Relaxed surfaces of NiTi11O24 (Immm)

Miller indices refer to the conventional cell with roughly a = 6.5 Å, b = 6.5 Å, c = 17.8 Å. A slab's termination, or an adsorbate's site, needn't be the most stable one. Unless it was free, the lattice is the bulk crystal's, which may come from another functional.

A (100) slab with H added as an adsorbate (1 H, 3 Ni, 72 O and 33 Ti atoms, net moment 1 μB), relaxed in r2SCAN+U with the first 36 atoms held:
109
Lattice="6.4741 0 0 0 17.7442 0 0 0 23.7733" pbc="T T F"
O 0.006 2.995 6.094
O 0.009 5.935 6.149
O 6.47 8.871 6.134
O 6.458 11.808 6.149
O 6.462 14.749 6.093
O 6.47 -0.001 6.241
O 2.028 1.481 7.245
O 4.456 1.47 7.239
Ti 0.007 1.592 7.17
O 2.032 4.429 7.23
O 4.454 4.438 7.211
Ti 0.011 4.484 7.246
Ti 0 7.424 7.23
O 2.023 7.373 7.218
O 4.453 7.375 7.217
Ti 6.469 10.317 7.229
O 2.015 10.368 7.215
O 4.446 10.37 7.22
O 2.013 13.306 7.211
O 4.435 13.313 7.231
Ti 6.459 13.258 7.245
Ti 6.46 16.152 7.169
O 2.011 16.273 7.239
O 4.44 16.262 7.245
Ni 3.234 8.871 7.346
Ti 3.233 -0.001 7.517
Ti 3.256 2.987 7.53
Ti 3.241 5.966 7.527
Ti 3.229 11.776 7.527
Ti 3.212 14.756 7.53
O 0.003 2.946 8.663
O 0.005 5.893 8.687
O 6.471 8.872 8.685
O 6.464 11.851 8.687
O 6.464 14.797 8.664
O 6.471 -0.001 8.783
O 3.234 -0.001 9.352
O 3.291 2.97 9.357
O 3.251 5.913 9.36
O 3.235 8.872 9.382
O 3.218 11.83 9.36
O 3.179 14.773 9.357
Ni 6.472 -0.001 10.642
O 5.211 1.436 10.649
O 1.382 1.546 10.647
Ti 3.192 1.489 10.639
Ti 6.442 2.916 10.64
O 1.33 4.424 10.644
Ti 3.211 4.491 10.642
Ti 6.462 5.91 10.571
O 1.286 7.381 10.641
O 5.192 7.376 10.646
Ti 3.227 7.493 10.638
Ti 6.47 8.872 10.587
Ti 3.239 10.25 10.638
O 1.274 10.364 10.641
O 5.181 10.364 10.646
Ti 0.006 11.832 10.571
O 1.276 13.324 10.645
Ti 3.256 13.252 10.643
O 5.139 13.316 10.649
Ti 0.027 14.826 10.636
O 5.087 16.197 10.649
O 1.259 16.307 10.649
Ti 3.277 16.253 10.639
O 5.193 4.422 10.65
O 3.235 0 11.93
O 3.292 2.971 11.927
O 3.243 5.917 11.928
O 3.229 8.871 11.898
O 3.211 11.826 11.928
O 3.179 14.772 11.927
O 0 -0.001 12.502
O 0.008 2.959 12.639
O 0.02 5.911 12.619
O 6.473 8.871 12.636
O 0.003 11.834 12.619
O 6.465 14.783 12.64
Ti 3.265 2.99 13.749
Ti 3.216 14.755 13.749
Ti 3.237 0 13.76
Ti 3.241 5.969 13.755
Ti 3.226 11.774 13.756
Ti 0.002 7.338 13.89
Ni 3.244 8.872 13.917
Ti 6.469 10.411 13.896
O 2.033 1.483 14.041
O 4.461 1.471 14.043
O 4.456 10.374 14.05
O 2.015 16.273 14.044
O 4.443 16.264 14.04
Ti 0.014 1.592 14.112
O 2.039 4.428 14.068
O 4.459 4.442 14.082
Ti 0.016 4.468 14.061
O 2.027 7.378 14.098
O 4.466 7.372 14.052
O 2.018 10.365 14.102
O 2.017 13.31 14.086
O 4.438 13.31 14.065
Ti 6.461 13.281 14.056
Ti 6.463 16.155 14.113
O 0.001 0.001 15.042
O 0.019 5.96 15.125
O 6.468 11.786 15.125
O 0.009 2.99 15.207
O 6.442 8.872 15.201
O 6.464 14.755 15.207
H 0.405 8.874 16.053

A (100) slab (3 Ni, 72 O and 33 Ti atoms, net moment 2 μB), relaxed in r2SCAN+U with the first 36 atoms held:
108
Lattice="6.4741 0 0 0 17.7442 0 0 0 23.7733" pbc="T T F"
O 0.006 2.995 6.094
O 0.009 5.935 6.149
O 6.47 8.871 6.134
O 6.458 11.808 6.149
O 6.462 14.749 6.093
O 6.47 -0.001 6.241
O 2.028 1.481 7.245
O 4.456 1.47 7.239
Ti 0.007 1.592 7.17
O 2.032 4.429 7.23
O 4.454 4.438 7.211
Ti 0.011 4.484 7.246
Ti 0 7.424 7.23
O 2.023 7.373 7.218
O 4.453 7.375 7.217
Ti 6.469 10.317 7.229
O 2.015 10.368 7.215
O 4.446 10.37 7.22
O 2.013 13.306 7.211
O 4.435 13.313 7.231
Ti 6.459 13.258 7.245
Ti 6.46 16.152 7.169
O 2.011 16.273 7.239
O 4.44 16.262 7.245
Ni 3.234 8.871 7.346
Ti 3.233 -0.001 7.517
Ti 3.256 2.987 7.53
Ti 3.241 5.966 7.527
Ti 3.229 11.776 7.527
Ti 3.212 14.756 7.53
O 0.003 2.946 8.663
O 0.005 5.893 8.687
O 6.471 8.872 8.685
O 6.464 11.851 8.687
O 6.464 14.797 8.664
O 6.471 -0.001 8.783
O 3.289 2.965 9.356
O 3.25 5.917 9.363
O 3.233 8.873 9.392
O 3.216 11.83 9.362
O 3.175 14.778 9.358
O 3.232 17.735 9.351
O 5.211 1.424 10.644
O 1.381 1.536 10.644
Ti 3.189 1.491 10.638
Ti 6.44 2.913 10.623
O 1.332 4.415 10.643
O 5.19 4.41 10.643
Ti 3.211 4.493 10.639
Ti 6.462 5.909 10.618
O 1.288 7.383 10.645
O 5.191 7.38 10.645
Ti 6.471 8.861 10.57
Ti 3.239 10.248 10.648
O 1.276 10.367 10.648
O 5.18 10.365 10.646
Ti 0.004 11.818 10.608
O 1.276 13.335 10.642
Ti 3.257 13.25 10.639
O 5.135 13.329 10.637
Ti 0.027 14.821 10.563
O 5.087 16.189 10.649
Ti 3.278 16.254 10.648
Ti 3.228 7.494 10.652
O 1.253 16.3 10.652
Ni 6.47 17.737 10.651
O 3.291 2.964 11.925
O 3.249 5.915 11.93
O 3.234 8.876 11.918
O 3.218 11.835 11.932
O 3.18 14.77 11.944
O 3.234 17.74 11.931
O 6.467 17.733 12.517
O 0.003 2.943 12.628
O 0.005 5.889 12.604
O 6.47 8.871 12.607
O 6.458 11.869 12.611
O 6.455 14.779 12.641
Ti 3.259 2.987 13.748
Ti 3.231 0.007 13.761
Ti 3.24 5.958 13.76
Ti 3.226 11.777 13.76
Ti 3.205 14.763 13.765
Ti 6.468 10.221 13.939
Ti 6.452 13.361 13.884
O 2.027 1.474 14.039
O 4.456 1.462 14.042
Ti 0.011 4.478 13.999
Ti 6.473 7.391 14.035
Ni 3.234 8.875 13.957
O 2.007 16.271 14.044
O 4.433 16.259 14.048
Ti 0.008 1.604 14.12
O 2.033 4.419 14.055
O 4.455 4.429 14.074
O 2.026 7.358 14.098
O 4.449 7.36 14.099
O 1.988 10.406 14.089
O 4.47 10.409 14.086
O 1.995 13.299 14.097
O 4.442 13.307 14.087
Ti 6.454 16.193 14.159
O 6.466 0.013 15.087
O 0.009 5.925 15.135
O 6.469 8.869 15.121
O 0.005 2.997 15.189
O 6.457 11.81 15.214
O 6.461 14.752 15.178
